Relaxed surfaces of Ba4ZnO (P4/nmm)

Miller indices refer to the conventional cell with roughly a = 4.0 Å, c = 28.1 Å. A slab's termination, or an adsorbate's site, needn't be the most stable one. Unless it was free, the lattice is the bulk crystal's, which may come from another functional.

A (001) slab (8 Ba, 2 O and 2 Zn atoms, net moment 0.5 μB), relaxed in r2SCAN with the first 6 atoms held:
12
Lattice="4.1214 0 0 0 4.1214 0 0 0 38.9463" pbc="T T F"
Ba 3.091 3.091 13.11
O 1.03 1.03 13.225
Ba 1.03 1.03 15.838
Ba 3.091 3.091 19.546
Zn 1.03 1.03 21.444
Ba 3.091 3.091 23.367
Ba 3.091 3.091 7.952
O 3.091 3.091 10.48
Ba 1.03 1.03 10.62
Ba 1.03 1.03 27.262
Zn 3.091 3.091 29.255
Ba 1.03 1.03 31.079

A (001) slab (8 Ba, 2 O and 2 Zn atoms, net moment 0.4 μB), relaxed in r2SCAN:
12
Lattice="4.1214 0 0 0 4.1214 0 0 0 38.7968" pbc="T T F"
Ba 1.03 1.03 7.89
Zn 3.091 3.091 9.743
Ba 1.03 1.03 11.689
Ba 3.091 3.091 15.43
O 3.091 3.091 18.042
Ba 1.03 1.03 18.158
Ba 3.091 3.091 20.639
O 1.03 1.03 20.755
Ba 1.03 1.03 23.367
Ba 3.091 3.091 27.108
Zn 1.03 1.03 29.054
Ba 3.091 3.091 30.906
